Relaxed crystal structures

FeRhSn (F-43m), relaxed in r2SCAN:
{"group": "F-43m", "cell": {"a": 6.022}, "sites": [["Sn", "4a", 0, 0, 0], ["Fe", "4b", 0.5, 0.5, 0.5], ["Rh", "4c", 0.25, 0.25, 0.25]]}

ScFe6Sn5Ge (P-6m2), relaxed in r2SCAN:
{"group": "P-6m2", "cell": {"a": 5.315, "c": 8.776}, "sites": [["Sc", "1a", 0, 0, 0], ["Fe", "6n", 0.4956, 0.5044, 0.2394], ["Ge", "1c", "1/3", "2/3", 0], ["Sn", "1e", "2/3", "1/3", 0], ["Sn", "1d", "1/3", "2/3", 0.5], ["Sn", "1f", "2/3", "1/3", 0.5], ["Sn", "2g", 0, 0, 0.3309]]}

ScMn2Fe4Sn6 (Cmmm), relaxed in r2SCAN:
{"group": "Cmmm", "cell": {"a": 5.382, "b": 9.459, "c": 8.958}, "sites": [["Sc", "2a", 0, 0, 0], ["Mn", "4l", 0, 0.5, 0.2466], ["Fe", "8m", 0.25, 0.25, 0.246], ["Sn", "4i", 0, 0.3324, 0], ["Sn", "4j", 0, 0.3323, 0.5], ["Sn", "4k", 0, 0, 0.3319]]}

ZrMn2Fe4Sn6 (Cmmm), relaxed in r2SCAN:
{"group": "Cmmm", "cell": {"a": 5.381, "b": 9.442, "c": 8.967}, "sites": [["Zr", "2a", 0, 0, 0], ["Mn", "4l", 0, 0.5, 0.2463], ["Fe", "8m", 0.25, 0.25, 0.247], ["Sn", "4i", 0, 0.3315, 0], ["Sn", "4j", 0, 0.333, 0.5], ["Sn", "4k", 0, 0, 0.3299]]}

TmMnFe5Sn6 (Cmm2), relaxed in r2SCAN:
{"group": "Cmm2", "cell": {"a": 5.415, "b": 9.455, "c": 8.983}, "sites": [["Tm", "2a", 0, 0, 0], ["Mn", "2b", 0, 0.5, 0.2452], ["Fe", "2b", 0, 0.5, 0.755], ["Fe", "4c", 0.25, 0.25, 0.2471], ["Fe", "4c", 0.25, 0.25, 0.7551], ["Sn", "4e", 0, 0.3325, 0.0006], ["Sn", "4e", 0, 0.3327, 0.502], ["Sn", "2a", 0, 0, 0.3373], ["Sn", "2a", 0, 0, 0.6648]]}

MgMn2Fe4Sn6 (Cmmm), relaxed in r2SCAN:
{"group": "Cmmm", "cell": {"a": 5.378, "b": 9.512, "c": 8.996}, "sites": [["Mg", "2a", 0, 0, 0], ["Mn", "4l", 0, 0.5, 0.2485], ["Fe", "8m", 0.25, 0.25, 0.247], ["Sn", "4i", 0, 0.3324, 0], ["Sn", "4j", 0, 0.332, 0.5], ["Sn", "4k", 0, 0, 0.3311]]}

ScMn2Fe4InSn5 (Amm2), relaxed in r2SCAN:
{"group": "Amm2", "cell": {"a": 9.028, "b": 5.363, "c": 9.427}, "sites": [["Sc", "2a", 0, 0, 0], ["Mn", "4c", 0.2441, 0, 0.4999], ["Fe", "8f", 0.2441, 0.249, 0.25], ["Sn", "2a", 0, 0, 0.3322], ["Sn", "2a", 0, 0, 0.6677], ["Sn", "2b", 0.5, 0, 0.3325], ["In", "2b", 0.5, 0, 0.6688], ["Sn", "4c", 0.3324, 0, -0.0001]]}

ScFe6In2Sn4 (P6/mmm), relaxed in r2SCAN:
{"group": "P6/mmm", "cell": {"a": 5.334, "c": 9.028}, "sites": [["Sc", "1a", 0, 0, 0], ["Fe", "6i", 0.5, 0, 0.2429], ["Sn", "2c", "1/3", "2/3", 0], ["In", "2d", "1/3", "2/3", 0.5], ["Sn", "2e", 0, 0, 0.3354]]}

ScMnFe5InSn5 (Cmmm), relaxed in r2SCAN:
{"group": "Cmmm", "cell": {"a": 5.362, "b": 9.353, "c": 17.996}, "sites": [["Sc", "4k", 0, 0, 0.248], ["Mn", "4l", 0, 0.5, 0.3736], ["Fe", "8m", 0.25, 0.25, 0.3734], ["Fe", "4l", 0, 0.5, 0.129], ["Fe", "8m", 0.25, 0.25, 0.1291], ["In", "4i", 0, 0.3331, 0], ["Sn", "4k", 0, 0, 0.0823], ["Sn", "8n", 0, 0.333, 0.2509], ["Sn", "4k", 0, 0, 0.4153], ["Sn", "4j", 0, 0.3326, 0.5]]}

ScMn2Fe4In2Sn4 (Cmmm), relaxed in r2SCAN:
{"group": "Cmmm", "cell": {"a": 5.336, "b": 9.397, "c": 9.087}, "sites": [["Sc", "2a", 0, 0, 0], ["Mn", "4l", 0, 0.5, 0.2421], ["Fe", "8m", 0.25, 0.25, 0.243], ["Sn", "4i", 0, 0.3316, 0], ["In", "4j", 0, 0.331, 0.5], ["Sn", "4k", 0, 0, 0.3318]]}

Sc3Mn4Fe14In4Sn14 (Cmmm), relaxed in r2SCAN:
{"group": "Cmmm", "cell": {"a": 5.343, "b": 9.364, "c": 27.118}, "sites": [["Sc", "4k", 0, 0, 0.1655], ["Sc", "2d", 0, 0, 0.5], ["Fe", "4l", 0, 0.5, 0.0834], ["Fe", "8m", 0.25, 0.25, 0.0833], ["Mn", "4l", 0, 0.5, 0.2455], ["Fe", "8m", 0.25, 0.25, 0.2458], ["Mn", "4l", 0, 0.5, 0.4187], ["Fe", "8m", 0.25, 0.25, 0.4178], ["In", "8n", 0, 0.3318, 0.332], ["Sn", "4i", 0, 0.3338, 0], ["Sn", "4k", 0, 0, 0.0556], ["Sn", "8n", 0, 0.3327, 0.1644], ["Sn", "4k", 0, 0, 0.2761], ["Sn", "4k", 0, 0, 0.389], ["Sn", "4j", 0, 0.3302, 0.5]]}

Sc3Mn4Fe14In4Sn14 (Amm2), relaxed in r2SCAN:
{"group": "Amm2", "cell": {"a": 27.092, "b": 5.355, "c": 9.364}, "sites": [["Sc", "4c", 0.1654, 0, 0], ["Sc", "2b", 0.5, 0, 0.0003], ["Fe", "4c", 0.0858, 0, 0.5], ["Fe", "8f", 0.0857, 0.2501, 0.2499], ["Mn", "4c", 0.2479, 0, 0.4999], ["Fe", "8f", 0.2479, 0.2491, 0.25], ["Mn", "4c", 0.4185, 0, 0.5001], ["Fe", "8f", 0.4186, 0.2491, 0.2501], ["In", "2a", 0, 0, 0.3334], ["In", "2a", 0, 0, 0.6665], ["In", "4c", 0.3332, 0, 0.6686], ["Sn", "4c", 0.3332, 0, 0.3331], ["Sn", "4c", 0.0548, 0, -0.0001], ["Sn", "4c", 0.1666, 0, 0.3328], ["Sn", "4c", 0.1666, 0, 0.6671], ["Sn", "4c", 0.277, 0, -0.0001], ["Sn", "4c", 0.389, 0, -0.0001], ["Sn", "2b", 0.5, 0, 0.3325], ["Sn", "2b", 0.5, 0, 0.6678]]}

Sc3Mn4Fe14In4Sn14 (Amm2), relaxed in r2SCAN:
{"group": "Amm2", "cell": {"a": 9.027, "b": 16.074, "c": 9.377}, "sites": [["Sc", "2a", 0, 0, 0], ["Sc", "4d", 0, 0.3321, 0], ["Mn", "8f", 0.2443, 0.333, 0.4997], ["Fe", "4c", 0.2417, 0, 0.5001], ["Fe", "8f", 0.2427, 0.0824, 0.2535], ["Fe", "8f", 0.2438, 0.2505, 0.2495], ["Fe", "8f", 0.2442, 0.4176, 0.2468], ["In", "2b", 0.5, 0, 0.3339], ["In", "2b", 0.5, 0, 0.6648], ["In", "4e", 0.5, 0.3342, 0.6697], ["Sn", "4e", 0.5, 0.3335, 0.3326], ["Sn", "4c", 0.3332, 0, 0.0014], ["Sn", "8f", 0.3333, 0.3345, -0.0008], ["Sn", "2a", 0, 0, 0.3342], ["Sn", "2a", 0, 0, 0.6659], ["Sn", "4d", 0, 0.334, 0.3316], ["Sn", "4d", 0, 0.3338, 0.668]]}
